Relaxed structures from a DFT study of CHCHCH adsorbed on Si-terminated IrSi(011) (axes b < a < c)

They can include metastable forms and reference structures, such as a clean host or a free molecule. Learned potentials proposed many of the starting structures, and made any amorphous part.

A slab (C3H3Ir48Si48), relaxed in rev-vdW-DF2 with the first 48 atoms held:
102
Lattice="13.176 0 0 -5.5698 11.9409 0 0 0 25" pbc="T T F"
Si 6.923 2.416 6
Si -0.296 2.818 6
Si 2.237 5.401 6
Si 8.194 5.803 6
Si -2.449 8.386 6
Si 3.507 8.788 6
Si 6.04 11.371 6
Si -1.179 11.774 6
Ir 0.398 0.6 6.788
Ir 4.62 2.107 6.788
Ir 8.888 3.585 6.788
Ir -0.066 5.092 6.788
Ir 4.201 6.571 6.788
Ir 8.423 8.078 6.788
Ir -0.485 9.556 6.788
Ir 3.737 11.063 6.788
Ir 6.696 0.194 7.05
Ir 10.963 1.672 7.05
Ir 2.009 3.179 7.05
Ir 6.277 4.657 7.05
Ir -2.677 6.164 7.05
Ir 1.59 7.643 7.05
Ir 5.812 9.15 7.05
Ir -3.096 10.628 7.05
Si 2.703 0.961 7.837
Si 8.66 1.364 7.837
Si 11.193 3.947 7.837
Si 3.973 4.349 7.837
Si 6.506 6.932 7.837
Si -0.713 7.334 7.837
Si 1.82 9.917 7.837
Si 7.777 10.319 7.837
Si 12.434 0.724 8.916
Si 5.215 1.126 8.916
Si 7.747 3.709 8.916
Si 0.528 4.111 8.916
Si 3.061 6.694 8.916
Si 9.018 7.096 8.916
Si -1.625 9.68 8.916
Si 4.331 10.082 8.916
Ir 10.131 0.415 9.704
Ir 1.222 1.894 9.704
Ir 5.444 3.401 9.704
Ir 9.712 4.879 9.704
Ir 0.758 6.386 9.704
Ir 5.025 7.864 9.704
Ir -3.929 9.371 9.704
Ir 0.339 10.849 9.704
Ir 7.52 1.499 9.911
Ir -1.378 2.969 9.904
Ir 2.837 4.484 9.912
Ir -1.853 7.468 9.904
Ir 2.424 8.94 9.908
Ir -2.258 11.927 9.903
Ir 7.136 5.993 9.975
Ir 6.637 10.47 9.952
Si 3.509 2.267 10.739
Si 9.505 2.639 10.728
Si -1.169 5.243 10.729
Si 4.825 5.621 10.731
Si 7.311 8.286 10.711
Si 0.126 8.616 10.727
Si 2.626 11.223 10.726
Si -4.535 11.607 10.726
Si 0.096 2.107 11.882
Si 6.114 2.446 11.888
Si 8.569 5.031 11.874
Si 1.422 5.435 11.874
Si 3.89 8.051 11.865
Si -3.274 8.421 11.863
Si -0.794 11.053 11.876
Si 5.23 11.405 11.871
Ir -2.552 6.198 12.537
Ir 6.827 0.234 12.574
Ir 10.964 1.802 12.56
Ir 2.143 3.227 12.585
Ir 6.247 4.753 12.588
Ir 1.578 7.781 12.561
Ir 5.921 9.193 12.594
Ir -3.098 10.758 12.556
Ir 7.934 7.193 12.709
Ir 4.171 1.29 12.782
Ir 8.362 2.818 12.789
Ir -0.51 4.289 12.794
Ir 3.654 5.815 12.756
Ir -1.032 8.803 12.78
Ir 3.287 10.255 12.77
Ir 7.47 11.789 12.758
Si 9.086 0.586 13.41
Si 1.835 1.003 13.406
Si 4.389 3.567 13.428
Si 10.336 3.99 13.415
Si -0.301 6.574 13.4
Si 0.946 9.963 13.406
Si 5.617 6.923 13.493
Si 8.211 9.579 13.451
C 8.158 8.167 14.715
C 5.692 8.424 14.674
H 4.794 8.699 15.236
H 9.046 7.883 15.286
C 6.908 8.247 15.378
H 6.882 8.182 16.475

A slab (C3H3Ir48Si48), relaxed in rev-vdW-DF2 with the first 48 atoms held:
102
Lattice="13.176 0 0 -5.5698 11.9409 0 0 0 25" pbc="T T F"
Si 6.923 2.416 6
Si -0.296 2.818 6
Si 2.237 5.401 6
Si 8.194 5.803 6
Si -2.449 8.386 6
Si 3.507 8.788 6
Si 6.04 11.371 6
Si -1.179 11.774 6
Ir 0.398 0.6 6.788
Ir 4.62 2.107 6.788
Ir 8.888 3.585 6.788
Ir -0.066 5.092 6.788
Ir 4.201 6.571 6.788
Ir 8.423 8.078 6.788
Ir -0.485 9.556 6.788
Ir 3.737 11.063 6.788
Ir 6.696 0.194 7.05
Ir 10.963 1.672 7.05
Ir 2.009 3.179 7.05
Ir 6.277 4.657 7.05
Ir -2.677 6.164 7.05
Ir 1.59 7.643 7.05
Ir 5.812 9.15 7.05
Ir -3.096 10.628 7.05
Si 2.703 0.961 7.837
Si 8.66 1.364 7.837
Si 11.193 3.947 7.837
Si 3.973 4.349 7.837
Si 6.506 6.932 7.837
Si -0.713 7.334 7.837
Si 1.82 9.917 7.837
Si 7.777 10.319 7.837
Si 12.434 0.724 8.916
Si 5.215 1.126 8.916
Si 7.747 3.709 8.916
Si 0.528 4.111 8.916
Si 3.061 6.694 8.916
Si 9.018 7.096 8.916
Si -1.625 9.68 8.916
Si 4.331 10.082 8.916
Ir 10.131 0.415 9.704
Ir 1.222 1.894 9.704
Ir 5.444 3.401 9.704
Ir 9.712 4.879 9.704
Ir 0.758 6.386 9.704
Ir 5.025 7.864 9.704
Ir -3.929 9.371 9.704
Ir 0.339 10.849 9.704
Ir 7.524 1.498 9.912
Ir -1.38 2.97 9.909
Ir 2.832 4.485 9.906
Ir 7.11 5.955 9.908
Ir 2.44 8.948 9.869
Ir 6.635 10.456 9.909
Ir -2.259 11.926 9.904
Ir -1.835 7.5 9.962
Si 3.512 2.265 10.726
Si 9.505 2.642 10.744
Si -1.163 5.246 10.73
Si 4.814 5.631 10.72
Si 7.297 8.238 10.731
Si 0.162 8.638 10.676
Si 2.626 11.218 10.749
Si -4.565 11.609 10.729
Si 0.081 2.112 11.884
Si 6.127 2.445 11.881
Si 8.563 5.082 11.884
Si 1.394 5.453 11.927
Si 3.904 8.08 11.864
Si -3.317 8.403 11.856
Si -0.774 11.029 11.885
Si 5.233 11.429 11.89
Ir 1.583 7.801 12.404
Ir -2.556 6.18 12.514
Ir -3.111 10.756 12.537
Ir 6.825 0.222 12.578
Ir 10.954 1.823 12.59
Ir 2.147 3.231 12.56
Ir 6.261 4.794 12.562
Ir 5.941 9.213 12.585
Ir -1.105 8.733 12.694
Ir 4.18 1.289 12.776
Ir 8.348 2.841 12.793
Ir -0.508 4.306 12.78
Ir 3.658 5.828 12.764
Ir 7.96 7.277 12.787
Ir 3.297 10.248 12.802
Ir 7.474 11.807 12.793
Si 9.067 0.597 13.411
Si 1.85 1.018 13.39
Si 4.391 3.582 13.394
Si 10.326 4.014 13.428
Si 5.625 6.989 13.408
Si 8.188 9.566 13.411
Si 1.002 9.895 13.515
Si -0.307 6.588 13.606
C -0.42 9.44 14.652
H -0.988 10.316 14.993
C -0.13 7.054 15.387
C -0.278 8.38 15.65
H 0.031 6.348 16.206
H -0.292 8.726 16.694

A slab (C3H3Ir48Si48), relaxed in rev-vdW-DF2 with the first 48 atoms held:
102
Lattice="13.176 0 0 -5.5698 11.9409 0 0 0 25" pbc="T T F"
Si 6.923 2.416 6
Si -0.296 2.818 6
Si 2.237 5.401 6
Si 8.194 5.803 6
Si -2.449 8.386 6
Si 3.507 8.788 6
Si 6.04 11.371 6
Si -1.179 11.774 6
Ir 0.398 0.6 6.788
Ir 4.62 2.107 6.788
Ir 8.888 3.585 6.788
Ir -0.066 5.092 6.788
Ir 4.201 6.571 6.788
Ir 8.423 8.078 6.788
Ir -0.485 9.556 6.788
Ir 3.737 11.063 6.788
Ir 6.696 0.194 7.05
Ir 10.963 1.672 7.05
Ir 2.009 3.179 7.05
Ir 6.277 4.657 7.05
Ir -2.677 6.164 7.05
Ir 1.59 7.643 7.05
Ir 5.812 9.15 7.05
Ir -3.096 10.628 7.05
Si 2.703 0.961 7.837
Si 8.66 1.364 7.837
Si 11.193 3.947 7.837
Si 3.973 4.349 7.837
Si 6.506 6.932 7.837
Si -0.713 7.334 7.837
Si 1.82 9.917 7.837
Si 7.777 10.319 7.837
Si 12.434 0.724 8.916
Si 5.215 1.126 8.916
Si 7.747 3.709 8.916
Si 0.528 4.111 8.916
Si 3.061 6.694 8.916
Si 9.018 7.096 8.916
Si -1.625 9.68 8.916
Si 4.331 10.082 8.916
Ir 10.131 0.415 9.704
Ir 1.222 1.894 9.704
Ir 5.444 3.401 9.704
Ir 9.712 4.879 9.704
Ir 0.758 6.386 9.704
Ir 5.025 7.864 9.704
Ir -3.929 9.371 9.704
Ir 0.339 10.849 9.704
Ir 7.521 1.506 9.901
Ir -1.376 2.973 9.909
Ir 2.839 4.494 9.944
Ir 7.116 5.958 9.897
Ir -1.851 7.475 9.911
Ir 2.427 8.942 9.907
Ir 6.645 10.46 9.915
Ir -2.267 11.916 9.903
Si 3.511 2.279 10.703
Si 9.497 2.653 10.728
Si -1.18 5.257 10.731
Si 4.843 5.63 10.721
Si 7.314 8.24 10.746
Si 0.134 8.614 10.738
Si 2.635 11.222 10.727
Si -4.548 11.598 10.758
Si 0.115 2.095 11.878
Si 6.08 2.502 11.921
Si 8.585 5.119 11.879
Si 1.433 5.463 11.861
Si 3.912 8.099 11.884
Si -3.246 8.46 11.893
Si -0.798 11.049 11.872
Si 5.259 11.431 11.882
Ir 6.836 0.267 12.53
Ir 10.967 1.84 12.56
Ir 2.124 3.25 12.557
Ir 6.277 4.82 12.56
Ir -2.535 6.239 12.586
Ir 1.604 7.802 12.576
Ir 5.957 9.221 12.6
Ir -3.101 10.782 12.614
Ir 4.163 1.279 12.674
Ir 3.67 5.826 12.732
Ir 8.351 2.866 12.785
Ir -0.502 4.314 12.78
Ir 7.989 7.3 12.801
Ir -0.998 8.829 12.803
Ir 3.308 10.29 12.796
Ir 7.485 11.831 12.798
Si 9.084 0.635 13.388
Si 10.33 4.023 13.402
Si -0.279 6.591 13.404
Si 5.64 6.984 13.412
Si 8.205 9.58 13.426
Si 0.978 10 13.4
Si 1.882 1.026 13.585
Si 4.379 3.604 13.578
C 1.761 2.584 14.642
H 0.732 2.772 14.979
C 4.049 3.309 15.374
C 2.783 2.892 15.642
H 4.768 3.462 16.182
H 2.469 2.753 16.687

A slab (C3H3Ir48Si48), relaxed in rev-vdW-DF2 with the first 48 atoms held:
102
Lattice="13.176 0 0 -5.5698 11.9409 0 0 0 25" pbc="T T F"
Si 6.923 2.416 6
Si -0.296 2.818 6
Si 2.237 5.401 6
Si 8.194 5.803 6
Si -2.449 8.386 6
Si 3.507 8.788 6
Si 6.04 11.371 6
Si -1.179 11.774 6
Ir 0.398 0.6 6.788
Ir 4.62 2.107 6.788
Ir 8.888 3.585 6.788
Ir -0.066 5.092 6.788
Ir 4.201 6.571 6.788
Ir 8.423 8.078 6.788
Ir -0.485 9.556 6.788
Ir 3.737 11.063 6.788
Ir 6.696 0.194 7.05
Ir 10.963 1.672 7.05
Ir 2.009 3.179 7.05
Ir 6.277 4.657 7.05
Ir -2.677 6.164 7.05
Ir 1.59 7.643 7.05
Ir 5.812 9.15 7.05
Ir -3.096 10.628 7.05
Si 2.703 0.961 7.837
Si 8.66 1.364 7.837
Si 11.193 3.947 7.837
Si 3.973 4.349 7.837
Si 6.506 6.932 7.837
Si -0.713 7.334 7.837
Si 1.82 9.917 7.837
Si 7.777 10.319 7.837
Si 12.434 0.724 8.916
Si 5.215 1.126 8.916
Si 7.747 3.709 8.916
Si 0.528 4.111 8.916
Si 3.061 6.694 8.916
Si 9.018 7.096 8.916
Si -1.625 9.68 8.916
Si 4.331 10.082 8.916
Ir 10.131 0.415 9.704
Ir 1.222 1.894 9.704
Ir 5.444 3.401 9.704
Ir 9.712 4.879 9.704
Ir 0.758 6.386 9.704
Ir 5.025 7.864 9.704
Ir -3.929 9.371 9.704
Ir 0.339 10.849 9.704
Ir 7.523 1.506 9.911
Ir -1.371 2.986 9.918
Ir 2.838 4.487 9.949
Ir 7.117 5.958 9.913
Ir -1.846 7.468 9.916
Ir 2.426 8.948 9.914
Ir 6.634 10.45 9.907
Ir -2.261 11.924 9.902
Si 3.517 2.263 10.713
Si 9.504 2.655 10.735
Si 4.838 5.635 10.732
Si 7.32 8.239 10.747
Si 0.131 8.627 10.746
Si 2.622 11.231 10.74
Si -4.549 11.609 10.718
Si -1.152 5.237 10.771
Si 0.125 2.115 11.873
Si 6.122 2.502 11.885
Si 8.609 5.121 11.891
Si 1.444 5.52 11.86
Si 3.913 8.122 11.883
Si -3.23 8.454 11.884
Si -0.792 11.119 11.881
Si 5.232 11.432 11.867
Ir 10.981 1.845 12.547
Ir 6.831 0.301 12.579
Ir 6.298 4.829 12.602
Ir -2.48 6.217 12.569
Ir 1.607 7.841 12.606
Ir 5.967 9.223 12.596
Ir -3.104 10.814 12.56
Ir 2.055 3.313 12.688
Ir 7.451 11.808 12.716
Ir 4.128 1.363 12.781
Ir 8.376 2.877 12.802
Ir 3.684 5.862 12.767
Ir 8.02 7.31 12.801
Ir -1.007 8.867 12.802
Ir 3.305 10.31 12.806
Ir -0.451 4.362 13.077
Si 9.095 0.648 13.416
Si 4.404 3.62 13.4
Si 10.37 4.01 13.438
Si -0.27 6.675 13.448
Si 5.662 7.016 13.404
Si 8.221 9.607 13.419
Si 0.966 10.039 13.419
Si 1.839 1.008 13.617
C 1.13 3.758 14.476
H 1.441 4.704 14.943
C 1.166 1.417 15.292
C 0.829 2.727 15.457
H 0.927 0.677 16.061
H 0.347 3.065 16.385
